Relaxed surfaces of HfO2 (Pbcn)

Miller indices refer to the conventional cell with roughly a = 4.8 Å, b = 5.8 Å, c = 5.3 Å. A slab's termination, or an adsorbate's site, needn't be the most stable one. Unless it was free, the lattice is the bulk crystal's, which may come from another functional.

A (010) slab (8 Hf and 16 O atoms), relaxed in r2SCAN:
24
Lattice="4.9036 0 0 0 5.2228 0 0 0 25.2524" pbc="T T F"
O 3.658 2.768 7.525
O 1.246 5.066 7.525
Hf 2.452 1.306 8.167
Hf 0 3.917 8.618
O 3.771 0.322 9.217
O 1.132 2.289 9.217
O 3.781 2.971 10.352
O 1.123 4.863 10.352
Hf 0 1.306 10.844
Hf 2.452 3.917 11.561
O 3.563 0.386 12.042
O 1.34 2.225 12.042
O 3.563 2.998 13.211
O 1.34 4.836 13.211
Hf 2.452 1.306 13.691
Hf 0 3.917 14.409
O 3.781 0.36 14.9
O 1.123 2.251 14.9
O 3.771 2.933 16.035
O 1.132 4.901 16.035
Hf 0 1.306 16.634
Hf 2.452 3.917 17.085
O 3.658 0.157 17.727
O 1.246 2.454 17.727

A (111) slab (16 Hf and 32 O atoms), relaxed in r2SCAN:
48
Lattice="7.164 0 0 3.3564 6.7634 0 0 0 26.5944" pbc="T T F"
O 3.614 6.289 7.591
O 7.975 6.058 7.875
O 5.736 4.047 7.954
O 2.499 3.583 8.446
Hf 6.011 0.54 8.551
Hf 7.598 4.241 8.559
O 7.551 2.055 8.682
Hf 4.15 4.835 8.784
Hf 2.323 1.565 9.106
O 4.369 1.666 9.444
O 5.5 6.381 9.673
O 9.841 6.128 10.054
O 7.406 4.384 10.542
O 4.588 4.166 10.832
O 2.249 2.152 11.005
Hf 4.339 2.286 11.486
Hf 5.939 5.658 11.534
O 6.312 1.748 11.643
O 4.186 0.141 11.881
Hf 7.829 3.033 12.05
Hf 9.532 6.367 12.028
O 4.397 6.523 12.521
O 9.298 4.47 12.705
O 6.477 4.285 13.057
O 4.043 2.478 13.538
O 1.222 2.294 13.889
O 6.124 0.241 14.073
Hf 2.691 3.731 14.545
Hf 0.988 0.397 14.567
O 6.334 6.622 14.714
O 4.208 5.015 14.951
Hf 4.582 1.105 15.06
Hf 6.181 4.477 15.108
O 8.272 4.611 15.59
O 5.933 2.598 15.762
O 3.114 2.379 16.052
O 0.679 0.636 16.541
O 5.02 0.383 16.922
O 6.151 5.098 17.151
Hf 8.197 5.198 17.489
Hf 6.37 1.929 17.81
O 2.97 4.708 17.913
Hf 2.922 2.522 18.036
Hf 4.509 6.224 18.044
O 8.022 3.181 18.149
O 4.784 2.716 18.64
O 2.545 0.705 18.719
O 6.906 0.475 19.003

A (110) slab (12 Hf and 24 O atoms), relaxed in r2SCAN:
36
Lattice="5.2228 0 0 0 7.5504 0 0 0 24.9369" pbc="T T F"
O 0.269 3.456 7.584
O 2.342 7.231 7.584
O 4.841 0.558 8.196
O 2.993 4.333 8.196
Hf 4.012 2.418 8.28
Hf 3.822 6.193 8.28
O 2.178 2.008 9.183
O 0.434 5.783 9.183
Hf 1.327 0.166 9.263
Hf 1.284 3.941 9.263
O 4.797 2.868 10.033
O 3.037 6.644 10.033
O 0.416 0.229 11.201
O 2.195 4.004 11.201
Hf 3.88 3.012 11.895
Hf 3.954 6.787 11.895
O 3.023 1.182 12.021
O 4.811 4.957 12.021
O 0.412 2.593 12.916
O 2.2 6.369 12.916
Hf 1.268 0.764 13.042
Hf 1.343 4.539 13.042
O 3.028 3.546 13.736
O 4.806 7.322 13.736
O 2.186 0.907 14.904
O 0.425 4.682 14.904
Hf 3.939 3.609 15.674
Hf 3.895 7.385 15.674
O 4.789 1.767 15.753
O 3.045 5.542 15.753
Hf 1.401 1.357 16.656
O 2.23 3.217 16.741
Hf 1.211 5.133 16.656
O 0.382 6.993 16.741
O 2.881 0.319 17.353
O 4.953 4.094 17.353

A (120) slab (20 Hf and 40 O atoms), relaxed in r2SCAN:
60
Lattice="5.2228 0 0 0 11.3642 0 0 0 27.4416" pbc="T T F"
O 2.398 9.847 7.614
O 1.954 1.397 7.766
Hf 3.362 0.109 8.071
O 4.499 2.14 8.598
O 5.029 7.957 8.662
O 5.182 10.973 8.902
Hf 1.123 9.311 9.051
O 5.163 5.289 9.307
Hf 3.807 3.853 9.385
Hf 0.96 1.431 9.487
O 2.745 5.627 9.917
O 2.599 11.331 9.91
O 1.968 3.139 9.972
Hf 4.112 7.172 10.233
O 2.469 8.475 10.303
Hf 1.179 4.867 10.917
O 4.697 3.507 11.112
O 5.143 9.168 11.054
O 0.279 0.741 11.379
O 0.434 6.64 11.5
Hf 3.93 10.806 11.509
Hf 1.477 8.283 12.27
O 2.978 1.25 12.423
O 3.144 7.131 12.363
O 2.201 4.195 12.614
O 2.279 10.124 12.578
Hf 3.879 2.972 12.931
Hf 1.249 0.513 13.302
O 4.789 10.648 13.448
O 4.833 4.831 13.637
O 0.39 2.302 13.805
O 0.434 7.849 13.994
Hf 3.974 6.62 14.14
Hf 1.344 4.161 14.511
O 3.022 2.937 14.828
O 2.944 8.373 14.863
O 2.245 5.882 15.019
O 2.079 0.002 15.079
Hf 3.745 10.213 15.171
O 4.789 0.493 15.941
Hf 1.293 7.69 15.933
O 4.944 6.391 16.063
O 0.526 3.625 16.329
O 0.08 9.329 16.387
Hf 4.043 2.266 16.524
O 2.754 10.021 17.139
Hf 1.111 11.325 17.208
O 2.477 1.505 17.524
O 3.255 3.993 17.469
O 2.624 7.165 17.532
Hf 4.262 5.702 17.955
O 0.06 1.844 18.135
Hf 1.416 3.279 18.056
Hf 4.1 9.186 18.391
O 0.04 7.524 18.539
O 0.724 4.992 18.844
O 0.194 10.54 18.779
Hf 1.861 7.024 19.371
O 3.269 5.736 19.676
O 2.825 8.649 19.828

A (021) slab (20 Hf and 40 O atoms), relaxed in r2SCAN:
60
Lattice="4.9036 0 0 0 11.9196 0 0 0 26.892" pbc="T T F"
O 0.715 4.931 7.459
O 1.736 10.891 7.459
O 1.006 2.01 7.55
O 1.446 7.97 7.55
Hf 2.262 0.686 8.245
Hf 0.189 6.646 8.245
Hf 0.113 3.431 8.606
Hf 2.339 9.391 8.606
O 3.497 2.102 9.217
O 3.733 5.127 9.152
O 3.858 8.062 9.217
O 3.622 11.087 9.152
O 1.338 0.685 10.026
O 1.114 6.645 10.026
O 1.336 3.624 10.168
O 1.116 9.584 10.168
Hf 2.509 5.28 10.675
Hf 4.846 11.24 10.675
Hf 2.478 2.065 11.148
Hf 4.878 8.024 11.148
O 3.561 3.724 11.68
O 3.794 9.684 11.68
O 3.793 0.682 11.828
O 3.562 6.641 11.828
O 1.358 5.289 12.559
O 1.094 11.249 12.559
O 1.104 2.222 12.663
O 1.348 8.182 12.663
Hf 0.016 3.916 13.2
Hf 2.436 9.876 13.2
Hf 4.888 0.661 13.692
Hf 2.468 6.621 13.692
O 3.8 2.355 14.229
O 3.555 8.315 14.229
O 3.81 5.248 14.333
O 3.545 11.208 14.333
O 1.111 3.895 15.064
O 1.341 9.855 15.064
O 1.342 0.853 15.212
O 1.11 6.813 15.212
Hf 2.426 2.512 15.744
Hf 0.026 8.472 15.744
Hf 0.057 5.257 16.217
Hf 2.395 11.217 16.217
O 3.568 0.953 16.724
O 3.788 6.913 16.724
O 3.566 3.892 16.866
O 3.789 9.852 16.866
O 1.407 2.475 17.675
O 1.282 5.41 17.74
O 1.045 8.435 17.675
O 1.17 11.37 17.74
Hf 4.79 1.146 18.286
Hf 2.565 7.105 18.286
Hf 2.641 3.891 18.647
Hf 4.714 9.851 18.647
O 3.898 2.567 19.342
O 3.458 8.527 19.342
O 3.167 5.605 19.433
O 4.188 11.565 19.433
